Relaxed structures: Im-3m Li(110) on Fm-3m YSe(100)

15 cells of Li(110) on 8 of YSe(100), with [1-1-1] along [01-3]; the film is strained by +2.7% and +0.3% in the plane and −1.6% along its normal. The learned potential PET-MAD placed the film on the substrate, for up to three pairs of terminations. DFT then relaxed up to 6 Å on each side of the interface, with the rest of the substrate held and the rest of the film rigid, and the same atoms of each slab alone.

The interface (Li75Se40Y40), relaxed in r2SCAN+rVV10:
155
Lattice="4.0599 8.1197 0 -12.1796 8.1197 0 0 0 38.4" pbc="T T F"
Se -2.03 2.028 7.41
Se -6.09 6.088 7.41
Se -2.03 6.088 7.41
Se 2.03 6.088 7.41
Se -10.15 10.147 7.41
Se -6.09 10.147 7.41
Se -2.03 10.147 7.41
Se -6.09 14.207 7.41
Y -4.06 4.057 7.808
Y 0 4.057 7.808
Y -8.12 8.117 7.808
Y -4.06 8.117 7.808
Y 0 8.117 7.808
Y 4.06 8.117 7.808
Y -8.12 12.177 7.808
Y -4.06 12.177 7.808
Y -2.03 2.024 10.384
Y -6.09 6.083 10.384
Y -2.03 6.083 10.384
Y 2.03 6.083 10.384
Y -10.149 10.143 10.384
Y -6.09 10.143 10.384
Y -2.03 10.143 10.384
Y -6.09 14.203 10.384
Se -4.061 4.055 10.53
Se -0.001 4.055 10.53
Se -8.121 8.115 10.53
Se -4.061 8.115 10.53
Se -0.001 8.115 10.53
Se 4.059 8.115 10.53
Se -8.121 12.175 10.53
Se -4.061 12.175 10.53
Y 0 0 13.322
Se -2.03 2.03 13.322
Y -4.06 4.06 13.322
Y 0 4.06 13.322
Se -6.09 6.09 13.322
Se -2.03 6.09 13.322
Se 2.03 6.09 13.322
Y -8.12 8.12 13.322
Y -4.06 8.12 13.322
Y 0 8.12 13.322
Se -10.15 10.15 13.322
Se -6.09 10.15 13.322
Se -2.03 10.15 13.322
Y -8.12 12.18 13.322
Y -4.06 12.18 13.322
Se -6.09 14.21 13.322
Se -4.06 4.056 16.12
Se -0.004 4.057 16.119
Se -8.121 8.117 16.117
Se -4.064 8.117 16.122
Se -0.003 8.117 16.129
Se 4.059 8.116 16.122
Se -8.123 12.177 16.124
Se -4.062 12.176 16.125
Y -2.026 2.027 16.391
Y -6.089 6.085 16.409
Y -2.038 6.087 16.393
Y 2.024 6.086 16.36
Y -10.155 10.147 16.41
Y -6.099 10.144 16.373
Y -2.029 10.148 16.36
Y -6.085 14.209 16.373
Y -4.055 4.031 18.88
Y -0.015 4.076 18.879
Y -8.125 8.112 18.877
Y -4.078 8.14 18.881
Y -0.004 8.116 18.895
Y -8.13 12.188 18.886
Y -4.059 12.163 18.887
Y -8.11 16.211 18.881
Se 2.021 6.082 19.314
Se -6.112 10.14 19.345
Se -2.03 10.146 19.314
Se -6.078 14.208 19.345
Se -2.014 2.029 19.381
Se -6.087 6.086 19.412
Se -2.054 6.08 19.381
Se -10.161 10.146 19.416
Li -2.034 4.039 21.51
Li -10.084 7.951 21.528
Li -6.159 8.236 21.518
Li 0.044 1.96 21.569
Li 1.824 4.43 21.566
Li -7.869 5.889 21.614
Li -4.104 6.128 21.564
Li -8.352 10.306 21.599
Li -1.808 11.741 21.581
Li -0.583 6.479 21.678
Li 2.57 7.272 21.674
Li -2.528 8.887 21.665
Li 0.626 9.692 21.7
Li -5.096 10.91 21.724
Li -7.039 13.364 21.733
Li -3.831 3.806 23.831
Li -0.212 4.277 23.826
Li -8.11 8.104 23.808
Li -4.537 8.607 23.888
Li -7.636 15.711 23.898
Li -5.95 5.941 24.047
Li -10.274 10.251 24.046
Li -3.296 11.377 23.987
Li -8.889 12.951 23.983
Li -1.606 1.611 24.072
Li -2.434 6.473 24.064
Li 1.025 7.046 24.056
Li -1.03 9.177 24.061
Li -6.806 10.825 24.077
Li -5.363 13.511 24.086
Li 0.139 1.877 26.392
Li -2.026 4.042 26.392
Li 1.493 4.584 26.392
Li -7.71 5.666 26.392
Li -4.191 6.208 26.392
Li -0.672 6.749 26.392
Li 2.846 7.29 26.392
Li -9.875 7.832 26.392
Li -6.356 8.373 26.392
Li -2.838 8.914 26.392
Li 0.681 9.456 26.392
Li -8.522 10.538 26.392
Li -5.003 11.079 26.392
Li -1.484 11.621 26.392
Li -7.168 13.245 26.392
Li -1.617 1.593 28.78
Li -3.783 3.758 28.78
Li -0.264 4.3 28.78
Li -5.948 5.924 28.78
Li -2.429 6.465 28.78
Li 1.089 7.006 28.78
Li -8.113 8.089 28.78
Li -4.595 8.63 28.78
Li -1.076 9.171 28.78
Li -10.279 10.254 28.78
Li -6.76 10.796 28.78
Li -3.241 11.337 28.78
Li -8.925 12.961 28.78
Li -5.407 13.502 28.78
Li -7.572 15.667 28.78
Li 0.139 1.88 31.116
Li -2.027 4.045 31.116
Li 1.492 4.586 31.116
Li -7.711 5.669 31.116
Li -4.192 6.21 31.116
Li -0.673 6.752 31.116
Li 2.845 7.293 31.116
Li -9.876 7.834 31.116
Li -6.357 8.376 31.116
Li -2.839 8.917 31.116
Li 0.68 9.458 31.116
Li -8.523 10.541 31.116
Li -5.004 11.082 31.116
Li -1.485 11.623 31.116
Li -7.169 13.247 31.116

The strained slab of Im-3m Li(110) alone (Li75), relaxed in r2SCAN+rVV10:
75
Lattice="4.0599 8.1197 0 -12.1796 8.1197 0 0 0 23.04" pbc="T T F"
Li 0.128 1.879 6.799
Li -2.037 4.044 6.799
Li 1.482 4.585 6.799
Li -7.721 5.668 6.799
Li -4.202 6.209 6.799
Li -0.684 6.751 6.799
Li 2.835 7.292 6.799
Li -9.886 7.833 6.799
Li -6.368 8.375 6.799
Li -2.849 8.916 6.799
Li 0.67 9.457 6.799
Li -8.533 10.54 6.799
Li -5.014 11.081 6.799
Li -1.496 11.623 6.799
Li -7.179 13.246 6.799
Li -1.628 1.595 9.134
Li -3.793 3.76 9.134
Li -0.275 4.301 9.134
Li -5.958 5.925 9.134
Li -2.44 6.466 9.134
Li 1.079 7.008 9.134
Li -8.124 8.09 9.134
Li -4.605 8.632 9.134
Li -1.086 9.173 9.134
Li -10.289 10.256 9.134
Li -6.77 10.797 9.134
Li -3.252 11.338 9.134
Li -8.936 12.962 9.134
Li -5.417 13.504 9.134
Li -7.582 15.669 9.134
Li 0.13 1.875 11.517
Li -2.036 4.04 11.517
Li 1.483 4.581 11.517
Li -7.72 5.664 11.517
Li -4.201 6.205 11.517
Li -0.682 6.747 11.517
Li 2.836 7.288 11.517
Li -9.885 7.829 11.517
Li -6.366 8.371 11.517
Li -2.848 8.912 11.517
Li 0.671 9.453 11.517
Li -8.531 10.536 11.517
Li -5.013 11.077 11.517
Li -1.494 11.618 11.517
Li -7.178 13.242 11.517
Li -1.627 1.591 13.905
Li -3.793 3.756 13.905
Li -0.274 4.297 13.905
Li -5.958 5.921 13.905
Li -2.439 6.463 13.905
Li 1.079 7.004 13.905
Li -8.123 8.087 13.905
Li -4.605 8.628 13.905
Li -1.086 9.169 13.905
Li -10.288 10.252 13.905
Li -6.77 10.793 13.905
Li -3.251 11.335 13.905
Li -8.935 12.958 13.905
Li -5.417 13.5 13.905
Li -7.582 15.665 13.905
Li 0.129 1.878 16.24
Li -2.037 4.043 16.24
Li 1.482 4.584 16.24
Li -7.72 5.667 16.24
Li -4.202 6.208 16.24
Li -0.683 6.749 16.24
Li 2.835 7.291 16.24
Li -9.886 7.832 16.24
Li -6.367 8.373 16.24
Li -2.848 8.915 16.24
Li 0.67 9.456 16.24
Li -8.532 10.539 16.24
Li -5.014 11.08 16.24
Li -1.495 11.621 16.24
Li -7.179 13.245 16.24
